Relaxed structures: PdSn with Ni on 1 of 12 Pd sites

The cell and atoms relaxed within their starting symmetry. The learned potential PET-MAD chose the sites of any additives.

The crystal (NiPd11Sn12), relaxed in r2SCAN:
24
Lattice="7.2467 0.0273 -0.0512 2.092 7.2459 0.0199 3.0647 2.7012 8.7914" pbc="T T T"
Pd 4.056 2.182 0.127
Sn 1.448 2.384 1.028
Ni 6.679 0.784 1.243
Sn 3.103 5.96 1.381
Pd 7.811 5.006 1.641
Sn 6.261 7.141 1.56
Sn 5.744 3.252 1.868
Pd 3.137 3.583 2.733
Pd 4.138 7.893 3.08
Sn 8.781 8.165 3.876
Pd 6.684 6.471 4.196
Sn 8.33 4.378 4.274
Sn 4.095 5.576 4.476
Pd 5.743 3.493 4.568
Sn 3.654 1.809 4.817
Pd 8.304 2.067 5.664
Pd 9.253 6.387 5.973
Sn 6.671 6.673 6.891
Pd 4.587 4.954 7.113
Sn 6.225 2.853 7.204
Sn 9.247 4.097 7.461
Pd 5.72 9.235 7.541
Sn 10.879 7.542 7.73
Pd 8.287 7.809 8.677
